Relaxed structures: FrRhF6

Films of FrRhF6 with (11-20) faces were cut to different thicknesses. Each has the bulk's composition, and bare surfaces. Indices refer to the conventional cell of the ordered crystal (R-3). The in-plane lattice was held at the bulk's, and all atoms relaxed.

FrRhF6 (R-3), spin-polarized, relaxed in PBEsol:
{"group": "R-3", "cell": {"a": 7.979, "c": 8.056}, "sites": [["F", "18f", 0.058, 0.8457, 0.6359], ["Fr", "3a", 0, 0, 0], ["Rh", "3b", 0, 0, 0.5]]}

FrRhF6 (R-3), spin-polarized, relaxed in HSE06:
{"group": "R-3", "cell": {"a": 8.233, "c": 8.304}, "sites": [["F", "18f", 0.0863, 0.875, 0.6284], ["Fr", "3a", 0, 0, 0], ["Rh", "3b", 0, 0, 0.5]]}

The (11-20) surface of FrRhF6 (R-3), 4.0 Å film, spin-polarized, relaxed in r2SCAN:
8
Lattice="5.3022 0.022 0 -1.2266 6.9551 0 0 0 15.9258" pbc="T T F"
F 3.474 0.741 6.473
F -0.06 6.553 6.915
F 2.129 5.249 7.58
Rh 2.651 0.011 7.963
Fr -0.613 3.478 7.963
F 1.947 1.728 8.346
F 4.136 0.424 9.011
F 0.601 6.236 9.453

The (11-20) surface of FrRhF6 (R-3), 4.0 Å film, spin-polarized, relaxed in PBEsol:
8
Lattice="5.3322 -0.0068 0 -1.2714 6.9586 0 0 0 15.9258" pbc="T T F"
F 3.741 0.677 6.605
F 0.13 6.384 6.723
F 2.21 5.251 7.835
Rh 2.666 -0.003 7.963
Fr -0.636 3.479 7.963
F 1.851 1.701 8.091
F 3.931 0.568 9.203
F 0.32 6.274 9.321

The (11-20) surface of FrRhF6 (R-3), 4.0 Å film, spin-polarized, relaxed in HSE06:
8
Lattice="5.476 0.0437 0 -1.2393 7.2091 0 0 0 15.9258" pbc="T T F"
F 3.732 0.452 6.506
F 0.186 6.472 6.872
F 1.931 1.718 7.869
Rh 2.738 0.022 7.963
Fr -0.62 3.605 7.963
F 2.305 5.535 8.056
F 4.05 0.781 9.054
F 0.505 6.8 9.42

The (11-20) surface of FrRhF6 (R-3), 8.0 Å film, spin-polarized, relaxed in r2SCAN:
16
Lattice="5.3022 0.022 0 -1.2266 6.9551 0 0 0 19.9137" pbc="T T F"
F 3.464 0.737 6.495
F -0.083 6.579 6.954
F 2.104 5.232 7.525
Fr 4.686 3.474 8.008
Rh 1.427 6.937 7.973
F 1.969 1.683 8.425
F 4.169 0.336 9.014
F 0.616 6.187 9.477
F 2.847 4.267 10.436
F 0.52 3.164 10.899
F 2.72 1.817 11.489
Fr 0.003 0.025 11.905
Rh 2.036 3.518 11.941
F 1.359 5.222 12.388
F 3.545 3.875 12.959
F 1.225 2.762 13.419

The (11-20) surface of FrRhF6 (R-3), 8.0 Å film, spin-polarized, relaxed in PBEsol:
16
Lattice="5.3322 -0.0068 0 -1.2714 6.9586 0 0 0 19.9137" pbc="T T F"
F 3.576 0.736 6.49
F -0.051 6.507 6.844
F 2.123 5.249 7.575
Rh 1.394 6.947 7.923
Fr 4.683 3.473 8.054
F 1.929 1.683 8.278
F 4.115 0.419 9.032
F 0.485 6.212 9.39
F 2.94 4.219 10.524
F 0.581 3.054 10.881
F 2.768 1.789 11.635
Fr -1.257 6.958 11.86
Rh 2.031 3.484 11.991
F 1.303 5.182 12.339
F 3.476 3.924 13.069
F 1.121 2.736 13.424

The (11-20) surface of FrRhF6 (R-3), 12.0 Å film, spin-polarized, relaxed in r2SCAN:
24
Lattice="5.3022 0.022 0 -1.2266 6.9551 0 0 0 23.9016" pbc="T T F"
F 3.505 0.787 6.528
F -0.099 6.596 7.005
F 2.094 5.268 7.534
Rh 2.657 0.022 7.981
Fr 4.673 3.524 8.038
F 1.977 1.727 8.428
F 4.189 0.393 8.989
F 0.589 6.218 9.465
F 2.884 4.305 10.476
F 0.531 3.106 10.917
F 2.724 1.833 11.46
Fr 0 0 11.951
Rh 2.038 3.489 11.951
F 1.352 5.145 12.442
F 3.544 3.871 12.985
F 1.192 2.673 13.426
F 3.487 0.759 14.436
F -0.113 6.584 14.913
F 2.099 5.25 15.474
Fr -0.598 3.453 15.863
Rh 1.419 6.955 15.92
F 1.982 1.709 16.368
F 4.175 0.381 16.896
F 0.571 6.19 17.374

The (11-20) surface of FrRhF6 (R-3), 12.0 Å film, spin-polarized, relaxed in PBEsol:
24
Lattice="5.3322 -0.0068 0 -1.2714 6.9586 0 0 0 23.9016" pbc="T T F"
F 3.57 0.741 6.492
F -0.055 6.517 6.854
F 2.122 5.255 7.57
Rh 1.394 6.952 7.929
Fr 4.685 3.477 8.05
F 1.933 1.687 8.289
F 4.121 0.419 9.029
F 0.489 6.217 9.394
F 2.935 4.221 10.488
F 0.559 3.067 10.866
F 2.747 1.792 11.569
Fr 0 0 11.951
Rh 2.03 3.476 11.951
F 1.314 5.16 12.332
F 3.502 3.885 13.035
F 1.126 2.731 13.414
F 3.572 0.735 14.508
F -0.06 6.533 14.872
F 2.128 5.264 15.612
Fr -0.624 3.475 15.851
Rh 2.667 0 15.973
F 1.939 1.697 16.332
F 4.116 0.435 17.048
F 0.491 6.211 17.41
